Relaxed structures: Fm-3m CeO2(110) on Pnma GeSe(001)

2 cells of CeO2(110) on 1 of GeSe(001), with [1-10] along [010]; the film is strained by +0.5% and −1.3% in the plane and +0.7% along its normal. The learned potential PET-MAD placed the film on the substrate, for up to three pairs of terminations. DFT then relaxed up to 6 Å on each side of the interface, with the rest of the substrate held and the rest of the film rigid, and the same atoms of each slab alone.

The interface (20 Ce, 20 Ge, 40 O and 20 Se atoms), relaxed in r2SCAN+rVV10:
100
Lattice="3.7854 0 0 0 10.9043 0 0 0 56" pbc="T T F"
Ge 2.84 0.512 6.904
Se 2.836 9.196 8.184
Se 0.948 1.534 8.264
Ge 0.944 4.102 8.729
Ge 0.943 9.579 9.864
Se 2.836 3.809 10.398
Se 0.947 7.088 10.479
Ge 2.839 1.29 11.05
Ge 2.841 6.818 12.174
Se 0.946 1.612 12.736
Se 2.839 9.292 12.839
Ge 0.946 4.108 13.319
Ge 0.946 9.56 14.542
Se 2.839 3.84 15.021
Se 0.946 7.064 15.125
Ge 2.839 1.344 15.604
Ge 2.839 6.796 16.827
Se 0.946 1.612 17.307
Se 2.839 9.292 17.41
Ge 0.946 4.108 17.89
Ge 0.946 9.56 19.113
Se 2.839 3.84 19.593
Se 0.946 7.064 19.696
Ge 2.839 1.344 20.176
Ge 2.839 6.796 21.398
Se 0.946 1.612 21.878
Se 2.839 9.292 21.981
Ge 0.946 4.108 22.461
Ge 0.946 9.56 23.684
Se 2.839 3.84 24.164
Se 0.958 7.047 24.309
Ge 2.833 1.308 24.621
Ge 2.854 6.756 25.988
Se 0.938 1.627 26.34
Se 2.856 9.416 26.483
Ge 0.913 4.101 27.355
Ge 0.962 10.371 27.879
Se 2.799 3.441 28.85
Se 1.004 7.073 28.83
Ge 2.902 7.073 30.305
O 2.907 8.482 31.327
O 2.916 5.782 31.472
O 2.914 0.216 31.822
Ce 1.031 4.184 31.89
Ce 1.02 9.99 31.886
O 2.925 3.091 31.951
O 1.021 8.459 33.55
O 1.024 5.672 33.591
O 1.024 0.26 33.744
Ce 2.918 1.631 33.775
O 1.028 2.971 33.769
Ce 2.916 7.067 33.777
O 2.917 5.73 35.61
O 2.916 8.419 35.605
O 2.916 0.251 35.675
O 2.918 2.989 35.683
Ce 1.025 4.334 35.709
Ce 1.023 9.808 35.707
O 1.024 0.251 37.608
Ce 2.917 1.618 37.609
O 1.024 2.984 37.609
O 1.024 5.703 37.608
Ce 2.917 7.07 37.609
O 1.024 8.437 37.609
O 2.917 0.258 39.541
O 2.917 2.977 39.539
Ce 1.024 4.344 39.54
O 2.917 5.71 39.541
O 2.917 8.429 39.539
Ce 1.024 9.796 39.54
O 1.024 0.251 41.471
Ce 2.917 1.618 41.471
O 1.024 2.984 41.472
O 1.024 5.703 41.471
Ce 2.917 7.07 41.471
O 1.024 8.437 41.472
O 2.917 0.258 43.403
O 2.917 2.977 43.402
Ce 1.024 4.344 43.402
O 2.917 5.71 43.403
O 2.917 8.429 43.402
Ce 1.024 9.796 43.402
O 1.024 0.251 45.323
Ce 2.917 1.617 45.277
O 1.023 2.978 45.324
O 1.024 5.703 45.323
Ce 2.917 7.069 45.277
O 1.023 8.43 45.324
O 2.919 0.261 47.247
O 2.917 2.969 47.248
O 2.919 5.713 47.247
O 2.917 8.421 47.248
Ce 1.025 4.34 47.356
Ce 1.025 9.792 47.356
Ce 2.918 1.611 49.008
Ce 2.918 7.063 49.008
O 1.024 0.31 49.141
O 1.017 2.9 49.14
O 1.024 5.762 49.141
O 1.017 8.352 49.14

The strained slab of Fm-3m CeO2(110) alone (20 Ce and 40 O atoms), relaxed in r2SCAN+rVV10:
60
Lattice="3.7854 0 0 0 10.9043 0 0 0 30.72" pbc="T T F"
O 2.916 0.175 6.713
O 2.917 3.042 6.708
O 2.916 5.628 6.714
O 2.917 8.493 6.709
Ce 1.021 4.332 6.848
Ce 1.022 9.785 6.848
Ce 2.917 1.607 8.523
Ce 2.917 7.059 8.521
O 1.023 0.236 8.611
O 1.023 2.978 8.61
O 1.023 5.688 8.611
O 1.023 8.43 8.61
O 2.917 0.248 10.536
O 2.917 2.97 10.537
O 2.917 5.7 10.536
O 2.917 8.423 10.537
Ce 1.023 4.335 10.568
Ce 1.024 9.787 10.568
O 1.024 0.244 12.463
Ce 2.917 1.61 12.464
O 1.024 2.977 12.464
O 1.024 5.696 12.463
Ce 2.917 7.062 12.464
O 1.024 8.429 12.464
O 2.917 0.251 14.396
O 2.917 2.97 14.394
Ce 1.024 4.336 14.395
O 2.917 5.703 14.396
O 2.917 8.422 14.394
Ce 1.024 9.788 14.395
O 1.024 0.244 16.326
Ce 2.917 1.61 16.326
O 1.024 2.977 16.327
O 1.024 5.696 16.326
Ce 2.917 7.062 16.326
O 1.024 8.429 16.327
O 2.917 0.251 18.258
O 2.917 2.97 18.257
Ce 1.024 4.336 18.257
O 2.917 5.703 18.258
O 2.917 8.422 18.257
Ce 1.024 9.788 18.257
Ce 2.917 1.609 20.132
Ce 2.917 7.062 20.132
O 1.024 0.243 20.178
O 1.023 2.97 20.179
O 1.024 5.696 20.178
O 1.023 8.422 20.179
O 2.919 0.253 22.102
O 2.917 2.962 22.103
O 2.919 5.705 22.102
O 2.917 8.414 22.103
Ce 1.025 4.333 22.211
Ce 1.025 9.785 22.211
Ce 2.918 1.604 23.863
Ce 2.918 7.056 23.863
O 1.024 0.302 23.996
O 1.017 2.892 23.995
O 1.024 5.754 23.996
O 1.017 8.344 23.995
